Relaxed point defects in Ir3B2 (Fdd2)

Each is one defect in a periodic cell, named by the atoms that it adds and removes. Nearby atoms may have rearranged, and its site needn't be the most stable one. Unless it was free, the lattice is the bulk crystal's, which may come from another functional.

Hg in place of one Ir atom (B32HgIr47), relaxed in r2SCAN:
80
Lattice="-10.112 0 0 5.056 6.0423 -7.7756 -5.056 -6.0423 -7.7756" pbc="T T T"
Ir -5.041 0.004 -13.604
B -6.704 -0.987 -12.655
Ir -2.553 -0.98 -12.652
Ir -7.529 0.96 -12.69
B -3.401 0.975 -12.656
B -9.226 -2.075 -11.659
Ir -5.093 -2.03 -11.684
Ir -5.041 2.012 -11.674
Ir -10.064 -0.135 -11.607
B -1.609 2.92 -10.754
Ir -12.624 -3.017 -10.706
Ir -7.622 -1 -10.729
B -1.655 -0.954 -10.69
B -8.471 0.968 -10.722
Ir -2.501 1.004 -10.723
Ir 2.506 3 -10.725
Ir -4.978 -4.027 -9.766
B -10.959 -4 -9.739
Ir -10.166 -2.057 -9.711
B -4.177 -2.067 -9.714
Ir -5.054 -0.018 -9.718
Ir 0.052 2.015 -9.737
B -5.934 2.071 -9.713
Ir -5.105 4.024 -9.726
B 0.884 3.973 -9.718
Ir -12.558 -5.063 -8.815
B -8.433 -5.087 -8.789
Ir -7.584 -3.003 -8.78
B -6.695 -0.981 -8.771
Ir -2.576 -1.006 -8.785
B -3.401 0.942 -8.761
Ir -7.509 0.985 -8.786
Ir -2.493 2.988 -8.786
Ir 2.492 5.024 -8.79
B -1.619 5.079 -8.768
B -5.981 -4.056 -7.923
Ir -10.054 -4.051 -7.788
B -9.24 -2.088 -7.765
Ir -5.12 -2.119 -7.769
Ir -10.087 -0.013 -7.78
Ir -4.979 2.018 -7.803
B -0.81 2.044 -7.773
B -4.168 3.979 -7.785
Ir -0.033 4.029 -7.778
Ir -5.036 -6.02 -7.747
B -13.418 -5.089 -6.881
Ir -7.556 -5.07 -6.858
Ir -2.541 -3.015 -6.865
Ir -7.624 -1.003 -6.854
Ir -2.565 5.017 -6.859
B -1.644 -0.97 -6.838
B -8.429 0.969 -6.84
Ir -2.441 0.998 -6.848
Ir -7.572 3.023 -6.807
B 3.403 5.061 -6.828
B -11.009 -4.007 -5.853
B -4.128 -1.981 -5.889
Ir 0.095 2.026 -5.855
Ir -5.102 4.005 -5.867
Ir -10.187 -2.053 -5.85
Ir -5.034 -0.003 -5.843
B -5.907 2.051 -5.849
B 0.895 4.001 -5.832
Hg -5.167 -4.159 -5.59
Ir -7.659 -3.025 -4.857
B -6.705 -0.978 -4.933
Ir -2.554 -0.999 -4.907
Ir -7.509 0.988 -4.898
B -3.365 0.969 -4.892
Ir -2.509 3.016 -4.871
B -9.296 -2.043 -3.909
Ir -5.088 -1.981 -3.912
Ir -10.098 -0.004 -3.898
Ir -4.976 2.008 -3.921
B -0.851 2.053 -3.912
Ir -7.611 -1.021 -2.983
B -8.435 0.987 -2.96
Ir -2.445 0.984 -2.96
B -1.644 -0.99 -2.941
Ir -5.024 0.008 -1.959
